Relaxed structures: P4/mmm SrNb4O6(001) on P63/mmc Mg(0001)

6 cells of SrNb4O6(001) on 12 of Mg(0001), with [120] along [11-20]; the film is strained by +2.8% and −4.0% in the plane and +0.5% along its normal. The learned potential PET-MAD placed the film on the substrate, for up to three pairs of terminations. DFT then relaxed up to 6 Å on each side of the interface, with the rest of the substrate held and the rest of the film rigid, and the same atoms of each slab alone.

The interface (60 Mg, 48 Nb, 72 O and 12 Sr atoms), relaxed in r2SCAN+rVV10:
192
Lattice="-9.4253 0 0 3.1418 -10.8834 0 0 0 40.32" pbc="T T F"
Mg -4.713 -9.976 6.579
Mg -1.571 -9.976 6.579
Mg 1.571 -9.976 6.579
Mg -6.283 -7.255 6.579
Mg -3.142 -7.255 6.579
Mg 0 -7.255 6.579
Mg -7.854 -4.534 6.579
Mg -4.713 -4.534 6.579
Mg -1.571 -4.534 6.579
Mg -6.283 -1.814 6.579
Mg -3.142 -1.814 6.579
Mg 0 -1.814 6.579
Mg -6.282 -9.071 9.195
Mg -3.14 -9.071 9.195
Mg 0.001 -9.071 9.195
Mg -4.711 -6.35 9.195
Mg -1.57 -6.35 9.195
Mg 1.572 -6.35 9.195
Mg -6.282 -3.629 9.195
Mg -3.14 -3.629 9.195
Mg 0.001 -3.629 9.195
Mg -7.853 -0.908 9.195
Mg -4.711 -0.908 9.195
Mg -1.57 -0.908 9.195
Mg -4.713 -9.976 11.792
Mg -1.571 -9.976 11.792
Mg 1.571 -9.976 11.792
Mg -6.283 -7.256 11.792
Mg -3.142 -7.256 11.792
Mg 0 -7.256 11.792
Mg -7.854 -4.535 11.792
Mg -4.713 -4.535 11.792
Mg -1.571 -4.535 11.792
Mg -6.284 -1.814 11.792
Mg -3.142 -1.814 11.792
Mg 0 -1.814 11.792
Mg -4.68 -6.359 14.32
Mg 1.65 -6.368 14.273
Mg -6.273 -3.565 14.294
Mg -3.087 -3.639 14.273
Mg -0.024 -3.626 14.291
Mg -4.828 -0.863 14.339
Mg -1.571 -0.919 14.317
Mg -0.019 -9.168 14.369
Mg -1.52 -6.316 14.395
Mg -6.323 -9.062 14.504
Mg -3.169 -9.011 14.501
Mg -7.927 -0.907 14.516
Mg -7.889 -4.617 16.63
Mg -4.672 -4.481 16.638
Mg -3.306 -1.8 16.648
Mg 0.273 -7.371 16.698
Mg -2.93 -6.995 17.1
Mg -0.216 -2.124 17.056
Mg 1.562 -10.265 17.157
Mg -4.69 -10.002 17.186
Mg -1.55 -9.761 17.161
Mg -6.044 -7.159 17.208
Mg -6.5 -1.931 17.215
Mg -1.578 -4.545 18.483
O -2.58 -6.32 19.293
O -0.573 -2.78 19.299
O 1.792 -10.83 19.374
O -4.713 -9.991 19.361
O -1.794 -9.149 19.384
O -5.547 -7.238 19.364
O 0.085 -5.402 19.426
O -3.24 -3.696 19.435
O -7.019 -1.864 19.369
Nb -6.542 -9.055 19.507
O 1.076 -8.132 19.468
Nb -0.769 -7.362 19.483
Nb -4.492 -5.449 19.47
O -6.292 -4.553 19.456
Nb -8.089 -3.649 19.467
Nb -2.38 -1.733 19.479
O -4.222 -0.961 19.471
Nb -6.027 -0.042 19.514
Nb -4.717 -9.991 21.461
Nb -1.83 -9.084 21.476
Nb 1.034 -8.166 21.524
Nb -5.494 -7.259 21.466
Nb -2.621 -6.373 21.454
Nb 0.257 -5.457 21.488
Nb -6.288 -4.549 21.508
Nb -3.409 -3.64 21.492
Nb -0.528 -2.724 21.454
Nb -7.081 -1.842 21.468
Nb -4.182 -0.931 21.528
Nb -1.318 -0.012 21.47
O -0.003 -9.99 21.643
O -3.667 -8.18 21.583
O -7.333 -6.361 21.623
O -1.576 -4.549 21.59
O -5.243 -2.737 21.625
O -8.907 -0.919 21.581
O -4.717 -9.99 23.618
Nb -6.546 -9.084 23.64
O -1.841 -9.082 23.63
O -5.495 -7.272 23.625
Nb -0.794 -7.267 23.636
O -2.624 -6.365 23.611
Nb -4.452 -5.458 23.639
O 0.242 -5.448 23.64
O -6.288 -4.549 23.649
O -3.393 -3.651 23.643
Nb -8.123 -3.642 23.638
O -0.525 -2.732 23.612
O -7.081 -1.827 23.627
Nb -2.356 -1.832 23.636
Nb -6.03 -0.015 23.642
O -1.309 -0.018 23.628
O 1.045 -8.172 23.654
O -4.194 -0.925 23.656
O -0.005 -9.99 25.685
O -3.67 -8.176 25.685
O -7.336 -6.362 25.685
O -1.576 -4.548 25.685
O -5.241 -2.734 25.685
O -8.906 -0.921 25.685
Nb -4.715 -9.99 25.766
Nb -1.838 -9.083 25.765
Nb 1.045 -8.177 25.766
Nb -5.503 -7.269 25.765
Nb -2.621 -6.363 25.766
Nb 0.257 -5.455 25.765
Nb -6.286 -4.549 25.766
Nb -3.409 -3.641 25.765
Nb -0.526 -2.735 25.766
Nb -7.074 -1.828 25.765
Nb -4.192 -0.921 25.766
Nb -1.314 -0.014 25.765
Nb -6.55 -9.085 27.728
Nb -0.79 -7.271 27.728
Nb -4.456 -5.457 27.728
Nb -8.121 -3.643 27.728
Nb -2.361 -1.829 27.728
Nb -6.027 -0.015 27.728
O -4.716 -9.992 27.894
O -1.839 -9.084 27.894
O 1.044 -8.178 27.894
O -5.504 -7.27 27.894
O -2.621 -6.364 27.894
O 0.256 -5.456 27.894
O -6.287 -4.55 27.894
O -3.409 -3.642 27.894
O -0.527 -2.736 27.894
O -7.075 -1.828 27.894
O -4.192 -0.922 27.894
O -1.315 -0.014 27.894
Sr 0.032 -9.97 29.638
Sr -3.633 -8.156 29.638
Sr -7.298 -6.343 29.638
Sr -1.539 -4.529 29.638
Sr -5.204 -2.715 29.638
Sr -8.869 -0.901 29.638
O -6.574 -9.102 29.849
O -0.814 -7.288 29.849
O -4.48 -5.474 29.849
O -8.145 -3.66 29.849
O -2.385 -1.846 29.849
O -6.051 -0.032 29.849
O 1.85 -10.877 31.785
Nb -2.833 -10.838 31.793
O -4.67 -9.914 31.802
O -1.816 -9.063 31.785
Nb -6.498 -9.024 31.793
O 1.09 -8.1 31.802
O -5.481 -7.25 31.785
Nb -0.739 -7.21 31.793
O -2.576 -6.287 31.802
Nb -4.404 -5.396 31.793
O 0.279 -5.436 31.785
O -6.241 -4.473 31.802
Nb -8.069 -3.583 31.793
O -3.387 -3.622 31.785
O -0.481 -2.659 31.802
O -7.052 -1.808 31.785
Nb -2.309 -1.769 31.793
O -4.146 -0.845 31.802
Sr 0.189 -9.836 33.449
Sr -3.476 -8.022 33.449
Sr -7.142 -6.209 33.449
Sr -1.382 -4.395 33.449
Sr -5.047 -2.581 33.449
Sr -8.712 -0.767 33.449
O -6.665 -9.204 33.742
O -0.905 -7.39 33.742
O -4.571 -5.576 33.742
O -8.236 -3.762 33.742
O -2.476 -1.948 33.742
O -6.141 -0.135 33.742

The strained slab of P4/mmm SrNb4O6(001) alone (48 Nb, 72 O and 12 Sr atoms), relaxed in r2SCAN+rVV10:
132
Lattice="-9.4253 0 0 3.1418 -10.8834 0 0 0 28" pbc="T T F"
O -4.715 -9.997 6.859
O -1.836 -9.091 6.866
O 1.045 -8.184 6.859
O -5.5 -7.278 6.866
O -2.621 -6.37 6.859
O 0.259 -5.463 6.865
O -6.286 -4.556 6.859
O -3.406 -3.65 6.866
O -0.526 -2.742 6.859
O -7.072 -1.836 6.866
O -4.191 -0.928 6.859
O -1.312 -0.022 6.865
Nb -6.548 -9.091 6.961
Nb -0.788 -7.277 6.962
Nb -4.453 -5.463 6.961
Nb -8.119 -3.65 6.961
Nb -2.358 -1.836 6.961
Nb -6.024 -0.022 6.961
Nb -4.716 -9.999 8.91
Nb -1.835 -9.091 8.89
Nb 1.044 -8.185 8.91
Nb -5.499 -7.276 8.89
Nb -2.622 -6.37 8.91
Nb 0.26 -5.462 8.89
Nb -6.287 -4.557 8.91
Nb -3.405 -3.649 8.89
Nb -0.527 -2.743 8.91
Nb -7.07 -1.834 8.89
Nb -4.194 -0.929 8.91
Nb -1.31 -0.021 8.89
O -0.003 -9.999 9.061
O -3.668 -8.185 9.061
O -7.333 -6.371 9.061
O -1.573 -4.557 9.061
O -5.239 -2.744 9.061
O -8.904 -0.93 9.061
O -4.715 -9.998 11.08
Nb -6.548 -9.092 11.094
O -1.837 -9.091 11.082
O 1.045 -8.184 11.08
O -5.502 -7.278 11.082
Nb -0.788 -7.278 11.094
O -2.62 -6.37 11.08
Nb -4.454 -5.464 11.093
O 0.258 -5.464 11.082
O -6.286 -4.556 11.08
Nb -8.119 -3.65 11.093
O -3.407 -3.65 11.082
O -0.526 -2.742 11.08
O -7.073 -1.836 11.082
Nb -2.359 -1.836 11.094
O -4.191 -0.928 11.08
Nb -6.024 -0.023 11.092
O -1.313 -0.022 11.082
O -0.003 -9.997 13.125
O -3.669 -8.183 13.125
O -7.334 -6.369 13.125
O -1.574 -4.555 13.125
O -5.24 -2.741 13.125
O -8.905 -0.928 13.125
Nb -4.714 -9.998 13.206
Nb -1.836 -9.09 13.205
Nb 1.046 -8.184 13.206
Nb -5.502 -7.276 13.205
Nb -2.619 -6.37 13.206
Nb 0.258 -5.463 13.205
Nb -6.285 -4.556 13.206
Nb -3.407 -3.649 13.205
Nb -0.525 -2.742 13.206
Nb -7.073 -1.835 13.205
Nb -4.19 -0.928 13.206
Nb -1.313 -0.021 13.205
Nb -6.549 -9.092 15.168
Nb -0.789 -7.278 15.168
Nb -4.454 -5.464 15.168
Nb -8.12 -3.65 15.168
Nb -2.36 -1.836 15.168
Nb -6.025 -0.022 15.168
O -4.714 -9.999 15.334
O -1.837 -9.091 15.334
O 1.045 -8.185 15.334
O -5.503 -7.277 15.334
O -2.62 -6.371 15.334
O 0.257 -5.463 15.334
O -6.285 -4.557 15.334
O -3.408 -3.649 15.334
O -0.525 -2.743 15.334
O -7.073 -1.835 15.334
O -4.191 -0.929 15.334
O -1.313 -0.021 15.334
Sr 0.034 -9.977 17.078
Sr -3.632 -8.164 17.078
Sr -7.297 -6.35 17.078
Sr -1.537 -4.536 17.078
Sr -5.202 -2.722 17.078
Sr -8.868 -0.908 17.078
O -6.573 -9.109 17.289
O -0.813 -7.295 17.289
O -4.478 -5.481 17.289
O -8.144 -3.667 17.289
O -2.384 -1.853 17.289
O -6.049 -0.039 17.289
Nb -2.832 -10.845 19.233
O -4.669 -9.922 19.241
O -1.814 -9.071 19.225
Nb -6.497 -9.031 19.233
O 1.091 -8.108 19.241
O -5.48 -7.257 19.225
Nb -0.737 -7.218 19.233
O -2.574 -6.294 19.241
Nb -4.402 -5.404 19.233
O 0.28 -5.443 19.225
O -6.24 -4.48 19.241
Nb -8.068 -3.59 19.233
O -3.385 -3.629 19.225
O -0.48 -2.666 19.241
O -7.051 -1.815 19.225
Nb -2.308 -1.776 19.233
O -4.145 -0.852 19.241
O -1.291 -0.001 19.225
Sr 0.191 -9.844 20.889
Sr -3.475 -8.03 20.889
Sr -7.14 -6.216 20.889
Sr -1.38 -4.402 20.889
Sr -5.045 -2.588 20.889
Sr -8.711 -0.774 20.889
O -6.664 -9.211 21.182
O -0.904 -7.397 21.182
O -4.569 -5.583 21.182
O -8.234 -3.769 21.182
O -2.474 -1.956 21.182
O -6.14 -0.142 21.182

The interface (60 Mg, 48 Nb, 72 O and 12 Sr atoms), relaxed in r2SCAN+rVV10:
192
Lattice="-9.4253 0 0 3.1418 -10.8834 0 0 0 40.96" pbc="T T F"
Mg -4.713 -9.976 6.559
Mg -1.571 -9.976 6.559
Mg 1.571 -9.976 6.559
Mg -6.283 -7.255 6.559
Mg -3.142 -7.255 6.559
Mg 0 -7.255 6.559
Mg -7.854 -4.534 6.559
Mg -4.713 -4.534 6.559
Mg -1.571 -4.534 6.559
Mg -6.283 -1.814 6.559
Mg -3.142 -1.814 6.559
Mg 0 -1.814 6.559
Mg -6.282 -9.071 9.175
Mg -3.14 -9.071 9.175
Mg 0.001 -9.071 9.175
Mg -4.711 -6.35 9.175
Mg -1.57 -6.35 9.175
Mg 1.572 -6.35 9.175
Mg -6.282 -3.629 9.175
Mg -3.14 -3.629 9.175
Mg 0.001 -3.629 9.175
Mg -7.853 -0.908 9.175
Mg -4.711 -0.908 9.175
Mg -1.57 -0.908 9.175
Mg -4.713 -9.976 11.772
Mg -1.571 -9.976 11.772
Mg 1.571 -9.976 11.772
Mg -6.283 -7.256 11.772
Mg -3.142 -7.256 11.772
Mg 0 -7.256 11.772
Mg -7.854 -4.535 11.772
Mg -4.713 -4.535 11.772
Mg -1.571 -4.535 11.772
Mg -6.284 -1.814 11.772
Mg -3.142 -1.814 11.772
Mg 0 -1.814 11.772
Mg -3.121 -9.079 14.285
Mg -6.29 -9.048 14.341
Mg -1.573 -6.351 14.285
Mg -4.723 -6.329 14.334
Mg 0.024 -3.611 14.271
Mg -7.815 -0.901 14.288
Mg 0.009 -9.013 14.402
Mg 1.508 -6.3 14.404
Mg -6.298 -3.656 14.413
Mg -3.14 -3.604 14.398
Mg -4.674 -0.918 14.357
Mg -1.593 -0.902 14.383
Mg -4.672 -9.964 16.816
Mg -3.095 -7.287 16.802
Mg -1.352 -4.631 16.77
Mg 0.123 -1.831 16.776
Mg -1.498 -10.045 16.91
Mg -6.361 -7.188 16.881
Mg -6.136 -1.826 16.924
Mg 1.613 -9.986 16.956
Mg -4.609 -4.557 17.016
Mg -2.757 -1.975 17.916
Mg -0.175 -7.367 17.965
Mg -7.816 -4.279 17.996
O -0.443 -7.463 20.026
O -2.608 -2.041 20.011
O -7.693 -4.083 20.067
O -6.085 -9.22 20.189
Sr -3.667 -8.48 20.195
O -4.505 -5.583 20.19
Sr -1.571 -4.833 20.213
Sr -8.592 -1.021 20.165
O -6.095 -0.261 20.174
Sr 0.061 -10.245 20.273
Sr -7.097 -6.634 20.349
Sr -5.144 -3.004 20.307
O -0.402 -2.974 21.721
O -2.489 -6.621 21.894
O -1.169 -0.26 21.883
Nb -6.424 -9.362 22.043
O -1.707 -9.312 21.967
O 1.196 -8.437 22.015
Nb -0.648 -7.492 21.98
O 0.38 -5.684 22.042
Nb -7.997 -3.88 22.005
Nb -2.224 -2.078 21.951
Nb -4.333 -5.711 22.061
O -3.255 -3.881 22.069
O -6.963 -2.087 22.057
O -4.075 -1.142 22.098
Nb -5.882 -0.231 22.051
O -4.581 -10.242 22.21
O -5.351 -7.495 22.176
O -6.164 -4.791 22.27
O -0.659 -7.511 23.934
O -8.143 -3.829 23.947
O -2.141 -2.055 23.906
O -6.471 -9.358 24.001
O -4.174 -5.693 24.015
O -5.884 -0.257 24.012
Sr 0.156 -10.225 24.139
Sr -3.553 -8.407 24.12
Sr -7.21 -6.598 24.115
Sr -1.438 -4.779 24.131
Sr -5.061 -2.964 24.107
Sr -8.695 -1.135 24.131
O -4.571 -10.222 25.909
O -1.689 -9.317 25.909
O 1.188 -8.408 25.909
O -5.354 -7.503 25.909
O -2.477 -6.594 25.909
O 0.405 -5.689 25.909
O -6.142 -4.78 25.909
O -3.26 -3.875 25.909
O -0.382 -2.966 25.909
O -6.925 -2.061 25.909
O -4.048 -1.153 25.909
O -1.165 -0.247 25.909
Nb -6.404 -9.316 26.076
Nb -0.644 -7.502 26.076
Nb -4.31 -5.688 26.076
Nb -7.975 -3.874 26.076
Nb -2.215 -2.06 26.076
Nb -5.88 -0.246 26.076
Nb -4.568 -10.223 28.038
Nb -1.692 -9.315 28.038
Nb 1.192 -8.409 28.038
Nb -5.358 -7.501 28.038
Nb -2.474 -6.595 28.038
Nb 0.402 -5.687 28.038
Nb -6.139 -4.781 28.038
Nb -3.263 -3.873 28.038
Nb -0.379 -2.967 28.038
Nb -6.929 -2.059 28.038
Nb -4.045 -1.153 28.038
Nb -1.169 -0.245 28.038
O 0.141 -10.221 28.12
O -3.525 -8.407 28.12
O -7.19 -6.593 28.12
O -1.43 -4.78 28.12
O -5.096 -2.966 28.12
O -8.761 -1.152 28.12
O -4.57 -10.225 30.175
Nb -6.403 -9.316 30.176
O -1.691 -9.315 30.175
O 1.189 -8.411 30.175
O -5.357 -7.501 30.175
Nb -0.643 -7.502 30.176
O -2.476 -6.597 30.175
Nb -4.308 -5.689 30.176
O 0.403 -5.687 30.175
O -6.141 -4.783 30.175
Nb -7.974 -3.875 30.176
O -3.262 -3.874 30.175
O -0.381 -2.969 30.175
O -6.928 -2.06 30.175
Nb -2.214 -2.061 30.176
O -4.047 -1.155 30.175
Nb -5.879 -0.247 30.176
O -1.168 -0.246 30.175
O 0.142 -10.222 32.204
O -3.523 -8.408 32.204
O -7.188 -6.594 32.204
O -1.429 -4.78 32.204
O -5.094 -2.966 32.204
O -8.759 -1.152 32.204
Nb -4.568 -10.223 32.372
Nb -1.694 -9.32 32.383
Nb 1.192 -8.409 32.372
Nb -5.359 -7.506 32.383
Nb -2.473 -6.595 32.372
Nb 0.401 -5.692 32.383
Nb -6.139 -4.781 32.372
Nb -3.265 -3.879 32.383
Nb -0.379 -2.968 32.372
Nb -6.93 -2.065 32.383
Nb -4.044 -1.154 32.372
Nb -1.17 -0.251 32.383
Nb -6.399 -9.309 34.295
Nb -0.639 -7.495 34.295
Nb -4.305 -5.681 34.295
Nb -7.97 -3.867 34.295
Nb -2.21 -2.053 34.295
Nb -5.876 -0.239 34.295
O -4.569 -10.223 34.427
O -1.694 -9.312 34.412
O 1.191 -8.409 34.427
O -5.359 -7.498 34.412
O -2.475 -6.595 34.427
O 0.4 -5.684 34.412
O -6.14 -4.781 34.427
O -3.265 -3.87 34.412
O -0.38 -2.968 34.427
O -6.93 -2.056 34.412
O -4.046 -1.154 34.427
O -1.17 -0.242 34.412

The strained slab of P4/mmm SrNb4O6(001) alone (48 Nb, 72 O and 12 Sr atoms), relaxed in r2SCAN+rVV10:
132
Lattice="-9.4253 0 0 3.1418 -10.8834 0 0 0 28" pbc="T T F"
O -5.974 -9.263 6.834
O -1.006 -7.722 6.837
O -7.546 -3.82 6.834
O -2.577 -2.279 6.837
O -4.346 -5.557 6.902
O -5.916 -0.116 6.902
Sr -0.136 -10.169 7.092
Sr -3.515 -8.392 7.148
Sr -6.947 -6.387 7.088
Sr -1.707 -4.726 7.092
Sr -5.086 -2.95 7.148
Sr -8.518 -0.946 7.088
O 1.21 -8.319 8.516
O 0.366 -5.62 8.526
O -0.362 -2.877 8.516
O -1.205 -0.178 8.526
Nb -6.427 -9.249 8.713
Nb -0.628 -7.417 8.711
Nb -7.998 -3.808 8.713
Nb -2.199 -1.976 8.711
O -5.348 -7.444 8.832
O -2.477 -6.523 8.821
O -6.919 -2.003 8.832
O -4.048 -1.081 8.821
O -4.569 -10.197 8.94
O -1.71 -9.284 8.937
Nb -4.31 -5.636 8.871
O -6.141 -4.755 8.94
O -3.28 -3.842 8.937
Nb -5.881 -0.195 8.872
O -6.533 -9.294 10.674
O -0.529 -7.422 10.67
O -8.104 -3.852 10.674
O -2.1 -1.98 10.67
O -4.293 -5.702 10.784
O -5.864 -0.26 10.785
Sr 0.142 -10.169 10.95
Sr -3.517 -8.372 10.931
Sr -7.183 -6.546 10.949
Sr -1.429 -4.728 10.95
Sr -5.088 -2.93 10.931
Sr -8.753 -1.105 10.949
O -4.568 -10.186 12.67
O -1.686 -9.281 12.67
O 1.192 -8.372 12.67
O -5.351 -7.467 12.67
O -2.474 -6.558 12.67
O 0.409 -5.653 12.67
O -6.139 -4.744 12.67
O -3.257 -3.839 12.67
O -0.379 -2.93 12.67
O -6.922 -2.025 12.67
O -4.045 -1.117 12.67
O -1.162 -0.211 12.67
Nb -6.401 -9.28 12.837
Nb -0.641 -7.466 12.837
Nb -4.306 -5.652 12.837
Nb -7.972 -3.838 12.837
Nb -2.212 -2.024 12.837
Nb -5.877 -0.211 12.837
Nb -4.565 -10.187 14.799
Nb -1.689 -9.279 14.799
Nb 1.195 -8.373 14.799
Nb -5.355 -7.465 14.799
Nb -2.47 -6.559 14.799
Nb 0.405 -5.651 14.799
Nb -6.136 -4.745 14.799
Nb -3.26 -3.837 14.799
Nb -0.376 -2.931 14.799
Nb -6.925 -2.023 14.799
Nb -4.041 -1.117 14.799
Nb -1.165 -0.209 14.799
O 0.144 -10.185 14.881
O -3.521 -8.371 14.881
O -7.187 -6.558 14.881
O -1.427 -4.744 14.881
O -5.092 -2.93 14.881
O -8.758 -1.116 14.881
O -4.567 -10.189 16.936
Nb -6.399 -9.28 16.937
O -1.688 -9.279 16.936
O 1.193 -8.375 16.936
O -5.354 -7.465 16.936
Nb -0.639 -7.466 16.937
O -2.473 -6.561 16.936
Nb -4.305 -5.652 16.937
O 0.406 -5.651 16.936
O -6.138 -4.747 16.936
Nb -7.97 -3.839 16.937
O -3.259 -3.838 16.936
O -0.378 -2.933 16.936
O -6.924 -2.024 16.936
Nb -2.21 -2.025 16.937
O -4.043 -1.119 16.936
Nb -5.876 -0.211 16.937
O -1.164 -0.21 16.936
O 0.146 -10.186 18.966
O -3.52 -8.372 18.966
O -7.185 -6.558 18.966
O -1.425 -4.744 18.966
O -5.091 -2.93 18.966
O -8.756 -1.116 18.966
Nb -4.564 -10.187 19.133
Nb -1.691 -9.284 19.144
Nb 1.195 -8.373 19.133
Nb -5.356 -7.47 19.144
Nb -2.47 -6.559 19.133
Nb 0.404 -5.657 19.144
Nb -6.135 -4.745 19.133
Nb -3.261 -3.843 19.144
Nb -0.376 -2.932 19.133
Nb -6.927 -2.029 19.144
Nb -4.041 -1.118 19.133
Nb -1.167 -0.215 19.144
Nb -6.396 -9.273 21.056
Nb -0.636 -7.459 21.056
Nb -4.301 -5.645 21.056
Nb -7.967 -3.831 21.056
Nb -2.207 -2.017 21.056
Nb -5.872 -0.203 21.056
O -4.566 -10.187 21.188
O -1.691 -9.275 21.173
O 1.194 -8.373 21.188
O -5.356 -7.462 21.173
O -2.471 -6.559 21.188
O 0.404 -5.648 21.173
O -6.137 -4.745 21.188
O -3.262 -3.834 21.173
O -0.377 -2.932 21.188
O -6.927 -2.02 21.173
O -4.042 -1.118 21.188
O -1.167 -0.206 21.173
